Relaxed structures: Al0.0625Ga0.9375As/Al0.25Ga0.75As on GaAs(001)

Each layer is strained to the substrate's lattice, and an alloy is one quasirandom cell.

A superlattice of the two layers (Al9As48Ga39), relaxed in r2SCAN:
96
Lattice="7.9917 0 0 0 7.9917 0 0 0 33.9282" pbc="T T T"
Ga 3.998 0 0.707
Al 7.988 0 0.703
Ga 3.999 3.996 0.705
Ga 7.989 3.996 0.702
As 1.996 0 2.115
As 5.995 0 2.119
As 1.998 3.996 2.117
As 5.994 3.996 2.12
Ga 1.999 1.997 3.531
Ga 5.992 1.997 3.532
Ga 1.999 5.994 3.532
Ga 5.992 5.994 3.532
As 0 1.998 4.945
As 3.996 1.999 4.946
As 0 5.994 4.945
As 3.996 5.993 4.946
Ga 0 0 6.359
Ga 3.996 0 6.359
Ga 0 3.996 6.359
Ga 3.995 3.996 6.359
As 1.998 0 7.773
As 5.994 0 7.772
As 1.999 3.996 7.772
As 5.993 3.996 7.771
Ga 1.998 1.999 9.185
Ga 5.994 1.999 9.185
Ga 1.998 5.992 9.185
Ga 5.994 5.992 9.185
As 0 1.996 10.6
As 3.996 1.997 10.6
As 0 5.995 10.6
As 3.996 5.994 10.6
Al 0 0 12.012
Ga 3.996 0 12.016
Ga 0 3.996 12.011
Ga 3.996 3.996 12.012
As 1.996 0 13.426
As 5.996 0 13.425
As 1.999 3.996 13.425
As 5.993 3.996 13.424
Ga 1.999 1.999 14.84
Ga 5.992 1.999 14.839
Ga 1.999 5.992 14.841
Ga 5.992 5.992 14.839
As 3.997 1.999 16.254
As 7.99 1.996 16.253
As 3.997 5.992 16.254
As 7.99 5.996 16.253
Al 0.001 0 17.666
Ga 3.998 0 17.668
Ga -0.001 3.996 17.663
Ga 3.997 3.996 17.668
As 1.996 0 19.081
As 5.997 0 19.081
As 1.997 3.996 19.082
As 5.995 3.996 19.082
Al 2 1.997 20.49
Ga 5.993 1.998 20.499
Al 2 5.995 20.49
Ga 5.993 5.994 20.498
As 0.003 1.998 21.907
As 3.993 1.999 21.908
As 0.002 5.994 21.905
As 3.994 5.993 21.906
Ga 3.999 3.998 23.322
Ga 7.989 3.998 23.322
Ga 3.999 7.99 23.322
Ga 7.989 7.99 23.322
As 1.998 0.002 24.736
As 5.994 0 24.738
As 1.999 3.994 24.734
As 5.993 3.996 24.736
Al 1.996 2 26.148
Ga 1.998 5.993 26.146
Ga 5.994 5.992 26.148
Ga 5.993 1.999 26.15
As 0.001 1.996 27.562
As 3.994 1.998 27.56
As 3.997 5.994 27.561
As 7.991 5.996 27.562
Al 0 0.001 28.975
Ga 3.998 0 28.977
Ga 3.997 3.996 28.974
Ga 7.991 3.997 28.973
As 1.996 0 30.39
As 1.999 3.996 30.39
As 5.993 3.997 30.39
As 5.996 7.99 30.39
Al 1.998 1.999 31.799
Ga 5.992 1.999 31.805
Al 1.999 5.993 31.799
Ga 5.992 5.993 31.807
As 0.002 1.996 33.216
As 3.993 1.999 33.217
As 0.003 5.996 33.217
As 3.993 5.993 33.217
